Relaxed structures: P6/mmm YSi2(10-10) on Fm-3m TaN(100)

5 cells of YSi2(10-10) on 9 of TaN(100), with [2-423] along [011]; the film is strained by +4.7% and +2.4% in the plane and −3.1% along its normal. The learned potential PET-MAD placed the film on the substrate, for up to three pairs of terminations. DFT then relaxed up to 6 Å on each side of the interface, with the rest of the substrate held and the rest of the film rigid, and the same atoms of each slab alone.

The interface (54 N, 40 Si, 54 Ta and 20 Y atoms), relaxed in r2SCAN+rVV10:
168
Lattice="9.3095 0 0 0 9.3095 0 0 0 40.32" pbc="T T F"
N 2.826 3.003 7.267
N 5.929 3.003 7.267
N 9.032 3.003 7.267
N 2.826 6.106 7.267
N 5.929 6.106 7.267
N 9.032 6.106 7.267
N 2.826 9.209 7.267
N 5.929 9.209 7.267
N 9.032 9.209 7.267
Ta 1.272 1.448 7.628
Ta 4.376 1.448 7.628
Ta 7.479 1.448 7.628
Ta 1.272 4.551 7.628
Ta 4.376 4.551 7.628
Ta 7.479 4.551 7.628
Ta 1.272 7.654 7.628
Ta 4.376 7.654 7.628
Ta 7.479 7.654 7.628
Ta 2.865 3.025 9.554
Ta 5.969 3.025 9.554
Ta 9.072 3.025 9.554
Ta 2.865 6.128 9.554
Ta 5.969 6.128 9.554
Ta 9.072 6.128 9.554
Ta 2.865 9.231 9.554
Ta 5.969 9.231 9.554
Ta 9.072 9.231 9.554
N 1.314 1.476 9.805
N 4.418 1.476 9.805
N 7.521 1.476 9.805
N 1.314 4.58 9.805
N 4.418 4.58 9.805
N 7.521 4.58 9.805
N 1.314 7.683 9.805
N 4.418 7.683 9.805
N 7.521 7.683 9.805
N 2.802 3.011 11.809
N 5.905 3.011 11.809
N 9.009 3.011 11.809
N 2.802 6.114 11.809
N 5.905 6.114 11.809
N 9.009 6.114 11.809
N 2.802 9.217 11.809
N 5.905 9.217 11.809
N 9.009 9.217 11.809
Ta 1.259 1.462 12.02
Ta 4.362 1.462 12.02
Ta 7.465 1.462 12.02
Ta 1.259 4.565 12.02
Ta 4.362 4.565 12.02
Ta 7.465 4.565 12.02
Ta 1.259 7.668 12.02
Ta 4.362 7.668 12.02
Ta 7.465 7.668 12.02
Ta 9.108 2.923 14.003
Ta 8.938 6.023 14.026
Ta 2.897 9.039 14.014
Ta 5.873 9.163 14.008
N 1.54 1.457 14.086
N 7.319 1.518 14.103
Ta 3.018 3.057 14.092
Ta 5.787 3.062 14.069
N 4.401 4.81 14.101
Ta 6.116 6.14 14.084
Ta 2.744 6.204 14.068
N 1.074 7.716 14.093
N 7.616 7.811 14.113
Ta 9.059 0.124 14.169
N 4.368 1.342 14.274
N 7.486 4.376 14.271
N 1.311 4.505 14.277
N 4.485 7.529 14.301
Ta 1.19 1.432 16.191
Ta 7.592 1.426 16.214
N 8.989 3.041 16.225
Ta 4.394 4.441 16.189
N 9.168 6.109 16.21
Ta 7.466 7.461 16.205
Ta 1.459 7.622 16.18
N 5.985 9.134 16.223
N 2.826 9.304 16.21
N 6.004 2.986 16.343
N 9.047 9.046 16.278
N 2.822 2.935 16.359
N 2.843 5.983 16.365
N 5.824 6.072 16.368
Ta 4.432 1.42 16.547
Ta 7.49 4.617 16.522
Ta 4.307 7.645 16.537
Ta 1.252 4.481 16.567
N 1.286 1.354 18.303
N 7.546 1.462 18.31
N 4.366 4.525 18.333
N 1.211 7.631 18.26
N 7.482 7.739 18.277
Ta 9.029 9.265 18.341
Ta 8.981 6.025 18.44
Ta 2.918 9.145 18.435
Ta 5.84 9.237 18.446
Ta 9.092 3.072 18.467
Ta 5.818 2.726 18.677
Ta 2.56 3.065 18.728
Ta 6.2 6.018 18.675
Ta 2.927 6.328 18.687
N 4.14 1.479 18.811
N 7.414 4.31 18.774
N 1.328 4.783 18.82
N 4.604 7.595 18.805
Si 4.37 4.533 20.299
Si 6.592 0.964 20.687
Si 0.845 2.27 20.689
Si 7.888 6.781 20.672
Si 2.115 8.104 20.661
Y 3.654 1.758 21.514
Y 7.186 3.764 21.482
Y 1.518 5.315 21.467
Y 5.07 7.332 21.469
Y 9.014 9.188 22.005
Si 4.35 4.554 22.743
Si 6.221 0.832 22.921
Si 0.613 2.814 22.898
Si 8.101 6.294 22.895
Si 2.499 8.268 22.9
Si 2.579 3.558 23.919
Si 6.149 5.509 23.916
Si 4.365 9.179 23.944
Si 8.093 1.822 23.971
Si 0.649 7.241 23.966
Y 1.585 0.814 25.13
Y 5.298 2.721 25.088
Y 9.016 4.544 25.136
Y 3.431 6.366 25.084
Y 7.144 8.259 25.13
Si 8.089 1.752 26.244
Si 2.503 3.614 26.244
Si 6.227 5.476 26.244
Si 0.641 7.337 26.244
Si 4.365 9.199 26.244
Si 6.227 0.819 27.332
Si 0.641 2.681 27.332
Si 4.365 4.543 27.332
Si 8.089 6.404 27.332
Si 2.503 8.266 27.332
Y 3.429 1.747 28.451
Y 7.152 3.608 28.451
Y 1.567 5.47 28.451
Y 5.29 7.332 28.451
Y 9.014 9.194 28.451
Si 6.227 0.811 29.635
Si 0.641 2.673 29.635
Si 4.365 4.535 29.635
Si 8.089 6.397 29.635
Si 2.503 8.259 29.635
Si 8.087 1.756 30.772
Si 2.502 3.618 30.772
Si 6.225 5.48 30.772
Si 0.64 7.342 30.772
Si 4.364 9.204 30.772
Y 1.574 0.814 31.975
Y 5.298 2.676 31.975
Y 9.022 4.538 31.975
Y 3.436 6.4 31.975
Y 7.16 8.262 31.975
Si 8.091 1.74 33.041
Si 2.505 3.602 33.041
Si 6.229 5.464 33.041
Si 0.643 7.326 33.041
Si 4.367 9.188 33.041

The strained slab of P6/mmm YSi2(10-10) alone (40 Si and 20 Y atoms), relaxed in r2SCAN+rVV10:
60
Lattice="9.3095 0 0 0 9.3095 0 0 0 25.6" pbc="T T F"
Si 6.221 0.828 6.58
Si 0.635 2.69 6.58
Si 4.359 4.552 6.579
Si 8.083 6.414 6.579
Si 2.497 8.276 6.58
Y 3.427 1.762 7.685
Y 7.151 3.624 7.685
Y 1.565 5.486 7.685
Y 5.289 7.348 7.685
Y 9.013 9.21 7.685
Si 6.217 0.836 8.825
Si 0.631 2.698 8.825
Si 4.355 4.56 8.825
Si 8.079 6.422 8.825
Si 2.493 8.284 8.825
Si 8.085 1.755 9.966
Si 2.499 3.617 9.966
Si 6.223 5.479 9.966
Si 0.637 7.341 9.966
Si 4.361 9.203 9.966
Y 1.566 0.827 11.154
Y 5.29 2.688 11.154
Y 9.014 4.55 11.154
Y 3.428 6.412 11.154
Y 7.152 8.274 11.154
Si 8.083 1.76 12.261
Si 2.497 3.622 12.261
Si 6.221 5.484 12.261
Si 0.635 7.346 12.261
Si 4.359 9.208 12.261
Si 6.221 0.827 13.349
Si 0.635 2.689 13.349
Si 4.359 4.551 13.349
Si 8.083 6.413 13.349
Si 2.497 8.275 13.349
Y 3.422 1.755 14.468
Y 7.146 3.617 14.468
Y 1.561 5.479 14.468
Y 5.284 7.341 14.468
Y 9.008 9.203 14.468
Si 6.221 0.82 15.651
Si 0.635 2.682 15.651
Si 4.359 4.544 15.651
Si 8.083 6.405 15.651
Si 2.497 8.267 15.651
Si 8.081 1.765 16.789
Si 2.496 3.627 16.789
Si 6.22 5.489 16.789
Si 0.634 7.351 16.789
Si 4.358 9.213 16.789
Y 1.569 0.823 17.991
Y 5.292 2.685 17.991
Y 9.016 4.547 17.991
Y 3.43 6.409 17.991
Y 7.154 8.271 17.991
Si 8.085 1.749 19.057
Si 2.499 3.611 19.057
Si 6.223 5.473 19.057
Si 0.637 7.335 19.057
Si 4.361 9.197 19.057
